Relaxed point defects in AlTaCa4O8 (P21/c)

Each is one defect in a periodic cell, named by the atoms that it adds and removes. Nearby atoms may have rearranged, and its site needn't be the most stable one. Unless it was free, the lattice is the bulk crystal's, which may come from another functional.

One interstitial Cu atom (Al8Ca32CuO64Ta8, charge +1), loosely relaxed in r2SCAN:
113
Lattice="-10.7378 0 -0.0445 -5.3689 10.7076 -0.0222 -0.0285 0 -11.999" pbc="T T T"
Al -5.377 0.018 -12.009
Ta -8.083 2.69 -12.012
Ta -2.69 2.687 -11.988
O -9.624 6.917 -11.968
O -3.896 4.234 -11.881
O -9.248 4.309 -11.891
O -4.238 6.852 -11.928
O -14.609 9.643 -11.885
O -9.225 9.62 -11.924
O -4.246 1.53 -11.803
O -9.668 1.558 -11.785
Ca -10.741 3.346 -10.393
Ca -7.927 0.038 -10.262
Ca -7.921 5.446 -10.271
Ca -13.408 5.487 -10.314
Ca -8.026 10.704 -10.25
Ca -5.42 2.853 -10.183
O -11.018 5.531 -10.175
Ca -5.435 7.991 -10.222
Ca -10.797 8.092 -10.229
O -5.564 5.366 -10.09
O -13.232 7.965 -10.111
O -10.952 10.63 -10.125
O -7.834 2.73 -10.028
O -2.407 2.83 -10.035
O -7.893 7.983 -10.046
O -5.635 10.502 -9.987
Cu -10.888 1.345 -9.048
O -10.594 2.859 -8.071
O -13.541 10.507 -8.061
O -5.108 2.605 -7.975
O -8.334 5.332 -8.036
O -2.846 5.37 -7.976
O -10.617 7.961 -7.951
O -8.324 10.562 -8.026
Ca -5.365 0.095 -7.87
Ca -10.762 5.517 -7.863
O -5.099 7.86 -7.939
Ca -8.188 2.746 -7.808
Ca -2.754 2.783 -7.802
Ca -5.296 5.471 -7.827
Ca -13.359 8.018 -7.833
Ca -8.253 8.025 -7.786
Ca -5.14 10.085 -7.693
O -6.894 1.546 -6.23
O -1.527 1.539 -6.216
O -11.873 4.144 -6.17
O -6.515 4.139 -6.236
O -6.871 6.854 -6.175
O -9.644 1.132 -6.075
Al -10.759 2.635 -6.05
Al -5.367 2.65 -6.063
O -12.236 6.882 -6.122
O -6.551 9.425 -6.099
O -11.877 9.513 -6.132
Ta -13.408 10.699 -6.058
Ta -8.067 10.693 -6.068
Ta -13.417 5.324 -6.006
Ta -8.066 5.32 -6.045
Al -10.746 8.025 -5.982
O -4.261 1.141 -5.883
O -9.247 3.752 -5.909
O -3.866 3.769 -5.876
O -9.606 6.521 -5.868
Al -5.369 7.922 -5.902
O -14.624 9.122 -5.91
O -9.25 9.132 -5.871
O -4.246 6.472 -5.78
Ca -7.954 2.629 -4.257
Ca -2.591 2.571 -4.25
Ca -13.33 7.975 -4.279
Ca -7.949 7.988 -4.287
Ca -5.42 5.135 -4.185
Ca -10.754 5.202 -4.219
Ca -10.751 10.599 -4.2
Ca -5.403 10.621 -4.183
O -7.898 0.1 -4.06
O -10.934 2.622 -4.14
O -5.605 2.703 -4.107
O -7.837 5.286 -4.062
O -5.598 8.047 -4.061
O -10.969 8.111 -4.087
O -2.474 0.058 -4.038
O -13.186 5.318 -4.031
O -13.696 8.191 -2.074
O -10.522 0.126 -1.951
O -8.279 2.694 -1.998
O -2.874 2.655 -1.992
O -5.167 5.379 -1.968
O -10.424 5.459 -2.04
O -8.195 8.11 -2.045
O -5.13 0.111 -1.938
Ca -10.7 2.534 -1.897
Ca -5.355 7.882 -1.863
Ca -10.658 7.969 -1.9
Ca -5.317 2.545 -1.848
Ca -8.091 5.292 -1.811
Ca -2.803 5.262 -1.774
Ca -13.519 10.684 -1.832
Ca -8.12 10.7 -1.813
O -11.869 3.937 -0.31
O -12.235 6.537 -0.346
O -6.873 1.147 -0.153
O -6.504 3.878 -0.172
Al -10.726 5.468 -0.198
O -6.843 6.501 -0.18
O -11.852 9.238 -0.219
O -1.499 1.121 -0.075
Al -5.355 5.354 -0.055
Ta -13.415 8.077 -0.108
Ta -8.03 8.062 -0.062
O -6.455 9.22 -0.149
Al -10.722 0.018 -0.046

One interstitial Cu atom (Al8Ca32CuO64Ta8, charge +3), loosely relaxed in r2SCAN:
113
Lattice="-10.7378 0 -0.0445 -5.3689 10.7076 -0.0222 -0.0285 0 -11.999" pbc="T T T"
O -1.551 1.153 -11.955
Ta -8.061 2.701 -11.997
Ta -2.703 2.708 -11.991
Al -10.747 5.355 -12.028
O -9.214 4.206 -11.869
O -3.866 4.313 -11.946
O -9.602 6.829 -11.871
O -4.233 6.88 -11.895
O -9.618 1.513 -11.79
O -4.302 1.583 -11.803
O -6.955 0.964 -11.724
Ca -13.285 5.458 -10.306
Ca -7.999 5.522 -10.276
Ca -10.848 2.839 -10.195
Ca -10.829 8.039 -10.239
Ca -5.491 8.035 -10.217
Ca -14.006 10.548 -10.232
Ca -8.011 10.653 -10.249
Ca -5.018 3.358 -10.149
O -10.918 5.291 -10.092
O -5.568 5.485 -10.062
O -7.927 8.136 -10.096
O -13.323 8.182 -10.113
O -10.743 10.511 -10.111
O -5.549 10.474 -10.12
O -7.743 2.614 -9.963
O -2.602 2.919 -9.973
Cu -6.438 1.268 -9.946
O -5.683 1.943 -8.453
O -8.226 5.553 -8.054
O -8.268 0.052 -7.983
O -2.746 0.097 -7.957
O -10.706 2.424 -7.977
O -2.919 5.58 -8.05
O -10.572 7.959 -7.988
Ca -10.682 5.535 -7.854
O -5.246 8.028 -7.932
Ca -2.441 2.594 -7.751
Ca -5.378 5.716 -7.796
Ca -8.106 8.037 -7.789
Ca -13.518 8.066 -7.808
Ca -10.598 10.512 -7.764
Ca -5.419 10.694 -7.794
Ca -8.053 2.568 -7.721
O -6.501 4.087 -6.404
O -11.915 4.13 -6.296
O -3.911 3.74 -6.224
O -11.936 9.458 -6.178
O -9.251 3.795 -6.096
Ta -8.042 5.318 -6.08
Ta -2.721 5.333 -6.093
O -12.211 6.836 -6.131
O -6.826 6.852 -6.067
O -6.576 9.49 -6.097
Al -10.73 2.665 -6.027
Al -10.748 7.993 -6.022
Al -5.387 8.052 -5.956
O -14.659 9.179 -5.953
O -9.299 9.18 -6.008
Ta -13.441 10.698 -6.001
Ta -2.717 0.009 -5.936
O -4.289 1.203 -5.874
O -6.865 1.546 -5.931
O -1.49 1.517 -5.888
O -9.564 6.534 -5.864
O -9.594 1.199 -5.805
Al -5.395 2.691 -5.799
O -4.22 6.565 -5.838
Ca -13.335 8.02 -4.329
Ca -8.005 8.045 -4.294
Ca -8.074 2.706 -4.232
Ca -2.595 2.787 -4.243
Ca -10.808 5.263 -4.244
Ca -5.437 5.371 -4.175
Ca -10.798 10.529 -4.17
Ca -5.425 10.583 -4.168
O -10.843 2.904 -4.114
O -13.325 5.188 -4.128
O -7.868 5.152 -4.09
O -10.915 8.091 -4.113
O -5.578 8.109 -4.052
O -5.49 2.977 -4.043
O -13.266 10.554 -4.018
O -8.006 10.572 -3.991
O -8.305 7.842 -2.07
O -13.549 7.853 -2.098
O -10.617 0.293 -1.987
O -2.797 2.63 -1.976
O -10.51 5.369 -1.961
O -5.212 5.447 -1.956
O -5.318 0.324 -1.937
O -8.05 2.503 -1.924
Ca -10.716 2.658 -1.889
Ca -10.727 7.777 -1.9
Ca -5.282 7.919 -1.853
Ca -8.072 0.043 -1.791
Ca -2.746 0.113 -1.77
Ca -5.283 2.725 -1.848
Ca -8.122 5.407 -1.833
Ca -2.775 5.39 -1.805
O -11.824 9.199 -0.315
O -6.542 9.257 -0.331
O -11.84 3.865 -0.169
O -14.643 9.571 -0.185
Al -0.043 0.022 -0.086
O -6.457 3.859 -0.076
Al -5.354 5.44 -0.081
O -12.194 6.501 -0.129
O -6.851 6.522 -0.14
Ta -13.394 8.057 -0.121
Ta -8.062 8.063 -0.119
O -9.224 9.634 -0.077
Al -10.708 10.703 -0.142

One interstitial Cu atom (Al8Ca32CuO64Ta8, charge -1), loosely relaxed in r2SCAN:
113
Lattice="-10.7378 0 -0.0445 -5.3689 10.7076 -0.0222 -0.0285 0 -11.999" pbc="T T T"
O -6.903 1.094 -11.964
O -9.231 9.572 -11.952
O -3.917 4.196 -11.862
O -11.821 9.173 -11.938
O -14.618 9.583 -11.88
Ta -8.133 2.586 -11.654
O -9.325 4.161 -11.706
Ca -2.72 0.052 -10.251
Ca -7.792 5.379 -10.268
Ca -13.491 5.493 -10.322
Cu -9.694 1.077 -10.158
Ca -5.261 2.681 -10.172
Ca -10.71 7.888 -10.218
Ca -5.389 8.066 -10.245
Ca -12.927 10.36 -10.201
O -5.769 10.543 -10.161
O -2.592 2.551 -10.069
Ca -11.022 3.252 -10.101
O -11.075 5.552 -10.13
O -5.404 5.596 -10.133
O -13.369 7.859 -10.109
O -7.99 7.893 -10.094
O -5.29 0.092 -10.046
O -7.433 3.137 -9.877
Ca -8.416 2.651 -7.977
O -2.733 5.217 -7.958
O -8.284 5.338 -8.045
O -5.272 8.192 -7.963
O -13.192 10.247 -8.017
O -8.096 10.49 -8.002
O -5.012 2.91 -7.937
O -10.832 3.114 -7.911
Ca -5.309 5.281 -7.881
O -10.569 8.132 -7.947
Ca -5.512 10.558 -7.882
Ca -2.721 2.781 -7.767
Ca -10.826 5.51 -7.804
Ca -13.635 7.966 -7.811
Ca -8.162 8.031 -7.818
Ca -10.685 10.567 -7.809
O -9.619 1.153 -6.343
O -6.893 1.575 -6.348
O -1.504 1.548 -6.178
O -12.235 6.926 -6.213
O -6.891 6.896 -6.215
Ta -8.033 0.005 -6.103
O -4.258 1.164 -6.067
Al -10.748 2.702 -6.059
Al -5.368 2.687 -6.078
O -6.47 4.201 -6.087
Ta -8.057 5.313 -6.09
O -4.258 6.529 -6.1
Ta -13.433 5.37 -5.961
O -9.603 6.532 -5.987
Al -10.726 8.035 -5.976
Al -5.389 8.015 -6.007
Ta -8.064 10.702 -6.007
O -9.213 3.761 -5.906
O -14.611 9.159 -5.887
O -6.505 9.524 -5.925
O -11.883 4.202 -5.802
O -9.223 9.142 -5.849
O -11.822 9.547 -5.832
O -3.846 3.81 -5.726
Ca -10.668 0.052 -4.272
Ca -7.961 2.642 -4.25
Ca -7.965 7.885 -4.289
Ca -13.227 8.078 -4.295
Ca -5.402 0.156 -4.172
Ca -2.481 2.608 -4.249
Ca -5.421 5.386 -4.223
Ca -10.68 5.457 -4.158
O -8.051 0.26 -4.101
O -10.773 2.424 -4.148
O -5.612 2.517 -4.133
O -7.937 5.426 -4.053
O -10.849 7.834 -4.057
O -5.541 7.811 -4.118
O -2.65 0.237 -4.015
O -13.381 5.698 -4.015
O -2.8 2.879 -2.056
O -8.209 8.21 -2.079
O -13.465 8.388 -2.082
O -15.984 10.459 -2.091
O -10.442 5.112 -1.978
O -5.233 5.171 -2.004
O -10.683 10.608 -1.961
Ca -10.596 2.739 -1.893
O -8.106 2.703 -1.947
Ca -10.688 8.147 -1.861
Ca -5.34 8.059 -1.936
Ca -8.201 0.15 -1.777
Ca -5.504 2.713 -1.838
Ca -2.88 5.268 -1.784
Ca -8.188 10.625 -1.84
Ca -8.053 5.07 -1.75
O -12.225 6.501 -0.385
O -1.545 1.074 -0.27
O -9.672 1.433 -0.25
O -6.853 6.461 -0.258
O -4.191 6.828 -0.181
Ta -13.412 8.052 -0.161
O -6.476 9.124 -0.152
Al -5.427 10.64 -0.175
O -4.24 1.5 -0.103
Ta -2.67 2.654 -0.093
O -11.908 3.897 -0.129
O -6.552 3.874 -0.089
Al -5.372 5.322 -0.081
Al -10.74 5.368 -0.137
O -9.606 6.821 -0.084
Ta -8.042 7.991 -0.096
Al -5.325 0.002 -0.024

One interstitial Cu atom (Al8Ca32CuO64Ta8, atomic moments summing to 0.6 μB), loosely relaxed in r2SCAN:
113
Lattice="-10.7378 0 -0.0445 -5.3689 10.7076 -0.0222 -0.0285 0 -11.999" pbc="T T T"
O -6.918 1.075 -12.006
O -11.818 9.168 -11.951
O -3.917 4.198 -11.866
O -14.6 9.602 -11.868
O -9.224 9.574 -11.939
Ta -8.091 2.628 -11.819
O -9.315 4.183 -11.743
Ca -7.824 5.367 -10.267
Ca -13.483 5.485 -10.318
Ca -2.723 0.059 -10.242
Ca -5.298 2.679 -10.172
Ca -10.703 7.883 -10.222
Ca -5.398 8.047 -10.23
Ca -12.911 10.364 -10.218
O -5.307 0.112 -10.055
Cu -9.7 1.051 -10.107
O -2.588 2.558 -10.06
Ca -10.999 3.256 -10.123
O -11.056 5.539 -10.133
O -5.45 5.54 -10.133
O -13.35 7.864 -10.103
O -7.997 7.867 -10.092
O -5.769 10.534 -10.136
O -7.572 2.984 -9.952
O -2.746 5.209 -7.972
O -8.24 5.273 -8.035
O -10.576 8.14 -7.958
O -5.268 8.176 -7.959
O -13.237 10.299 -8.033
O -8.108 10.487 -8.004
Ca -8.342 2.713 -7.87
O -5.072 2.906 -7.945
O -10.756 3.077 -7.937
Ca -5.329 5.302 -7.867
Ca -2.759 2.773 -7.767
Ca -10.813 5.493 -7.808
Ca -13.619 7.984 -7.812
Ca -8.17 8.043 -7.813
Ca -5.512 10.546 -7.846
Ca -10.687 10.579 -7.812
O -9.613 1.166 -6.314
O -6.889 1.576 -6.313
O -1.501 1.546 -6.198
O -12.233 6.918 -6.224
O -6.885 6.9 -6.212
Ta -8.037 0.006 -6.094
O -4.253 1.176 -6.073
Al -10.745 2.698 -6.062
Al -5.371 2.69 -6.065
O -6.481 4.195 -6.058
Ta -8.055 5.331 -6.062
O -4.249 6.537 -6.089
Ta -2.697 0 -5.987
Ta -13.433 5.365 -5.985
O -9.599 6.541 -6.012
Al -10.73 8.036 -5.988
Al -5.385 8.019 -6.007
O -9.22 3.778 -5.866
O -11.883 4.191 -5.859
O -14.615 9.168 -5.893
O -11.836 9.541 -5.865
O -6.511 9.521 -5.924
O -9.235 9.154 -5.849
O -3.854 3.811 -5.748
Ca -10.673 0.055 -4.258
Ca -2.489 2.613 -4.258
Ca -7.952 7.92 -4.29
Ca -13.244 8.054 -4.3
Ca -5.399 0.134 -4.181
Ca -7.947 2.637 -4.247
Ca -10.706 5.447 -4.18
Ca -5.407 5.404 -4.22
O -8.042 0.252 -4.09
O -10.804 2.434 -4.144
O -5.593 2.515 -4.122
O -10.861 7.84 -4.073
O -5.527 7.836 -4.112
O -2.64 0.231 -4.016
O -7.929 5.462 -4.042
O -13.358 5.662 -4.03
O -8.194 8.209 -2.076
O -13.484 8.364 -2.075
O -15.934 10.527 -2.053
O -2.806 2.862 -2.05
O -10.473 5.11 -1.996
O -5.208 5.192 -2.002
O -10.668 10.599 -1.966
Ca -10.637 2.713 -1.893
O -8.137 2.723 -1.93
Ca -5.402 2.736 -1.872
Ca -10.688 8.137 -1.876
Ca -5.329 8.06 -1.928
Ca -8.171 0.084 -1.794
Ca -8.097 5.154 -1.776
Ca -2.852 5.268 -1.791
Ca -8.197 10.636 -1.835
O -12.228 6.499 -0.372
O -1.54 1.076 -0.254
O -6.858 6.452 -0.255
Al -10.743 5.37 -0.151
O -9.682 1.476 -0.093
O -4.244 1.502 -0.095
Ta -2.672 2.654 -0.075
O -11.91 3.896 -0.131
O -6.535 3.866 -0.119
Al -5.365 5.336 -0.086
O -9.604 6.822 -0.11
O -4.2 6.839 -0.141
Ta -13.411 8.045 -0.144
Ta -8.04 7.994 -0.092
O -6.464 9.12 -0.142
Al -5.425 10.636 -0.147
Al -10.69 10.705 -0.056

One interstitial Cu atom (Al8Ca32CuO64Ta8, charge +2, atomic moments summing to 0.9 μB), loosely relaxed in r2SCAN:
113
Lattice="-10.7378 0 -0.0445 -5.3689 10.7076 -0.0222 -0.0285 0 -11.999" pbc="T T T"
Ta -8.087 2.681 -12.004
Al -10.767 5.339 -12.031
Ta -13.438 8.011 -12.047
O -9.265 9.586 -12.004
O -4.29 1.503 -11.941
O -3.869 4.237 -11.929
O -4.244 6.847 -11.883
O -9.635 6.864 -11.929
O -14.632 9.57 -11.901
O -9.638 1.489 -11.846
O -9.219 4.324 -11.681
Ca -13.392 5.368 -10.275
Ca -7.686 5.597 -10.254
Ca -13.263 10.652 -10.287
Ca -8.197 10.671 -10.258
Ca -11.183 2.077 -10.219
Ca -5.376 2.806 -10.169
Ca -10.773 8.123 -10.203
Ca -5.419 8.171 -10.232
O -5.468 5.312 -10.085
O -10.951 5.379 -10.05
O -13.211 8.036 -10.06
O -7.886 8.042 -10.088
O -10.881 10.617 -10.136
O -5.678 10.552 -10.065
O -2.71 2.579 -10.011
O -7.932 2.815 -9.972
Cu -9.66 3.969 -9.762
O -10.392 2.951 -8.262
O -8.302 5.42 -8.053
O -13.542 10.653 -8.055
O -2.887 5.325 -7.983
O -5.146 8.037 -7.962
O -8.332 10.613 -8.015
O -5.231 2.581 -7.932
O -10.562 8.02 -7.943
Ca -16.003 10.513 -7.851
Ca -5.365 0.089 -7.843
Ca -2.899 2.749 -7.769
Ca -5.305 5.523 -7.824
Ca -10.782 5.578 -7.768
Ca -13.473 8.079 -7.81
Ca -8.207 8.095 -7.795
Ca -8.069 2.679 -7.724
O -1.469 1.571 -6.315
O -11.875 4.156 -6.184
O -6.527 4.178 -6.217
O -12.238 6.903 -6.18
O -6.863 6.903 -6.19
O -9.619 1.215 -6.067
O -6.87 1.546 -6.087
Ta -8.064 5.364 -6.054
O -11.898 9.534 -6.145
O -6.53 9.504 -6.138
Ta -8.062 0.013 -6.015
Ta -2.682 0.021 -6.03
Al -10.741 2.69 -6.006
Al -5.391 2.686 -5.997
Ta -13.427 5.354 -6.029
Al -5.375 8.025 -5.992
Al -10.749 8.055 -5.993
O -9.246 3.807 -5.914
O -3.895 3.819 -5.861
O -4.231 6.547 -5.861
O -9.607 6.561 -5.857
O -14.636 9.184 -5.938
O -4.218 1.221 -5.843
O -9.252 9.189 -5.837
Ca -2.576 2.61 -4.272
Ca -13.352 7.983 -4.293
Ca -7.931 7.985 -4.296
Ca -7.98 2.675 -4.222
Ca -10.763 5.234 -4.189
Ca -5.425 5.215 -4.195
Ca -10.802 10.604 -4.222
Ca -5.38 10.605 -4.18
O -10.927 2.675 -4.134
O -5.624 2.787 -4.079
O -13.194 5.374 -4.058
O -7.863 5.351 -4.055
O -10.998 8.094 -4.091
O -5.566 8.084 -4.09
O -7.966 0.071 -4.033
O -2.426 0.122 -4.042
O -8.28 7.996 -2.076
O -10.49 0.1 -1.978
O -5.224 0.111 -1.978
O -2.829 2.674 -2.015
O -5.124 5.398 -1.97
O -13.596 8.037 -2.04
Ca -10.738 2.552 -1.878
Ca -5.33 2.594 -1.869
O -8.327 2.824 -1.945
O -10.535 5.303 -1.93
Ca -10.722 7.906 -1.885
Ca -5.309 7.852 -1.882
Ca -8.157 5.313 -1.797
Ca -2.751 5.325 -1.792
Ca -13.492 10.624 -1.805
Ca -8.171 10.705 -1.839
O -6.488 9.189 -0.269
O -12.232 6.451 -0.154
O -6.829 6.494 -0.206
O -11.881 9.232 -0.212
Al -5.371 0.005 -0.062
O -6.896 1.145 -0.095
O -1.516 1.088 -0.096
O -11.848 3.803 -0.074
O -6.488 3.86 -0.143
Al -5.328 5.35 -0.072
Ta -8.058 8.04 -0.114
Al -5.367 10.648 -0.108
Ta -2.71 2.672 -0.037
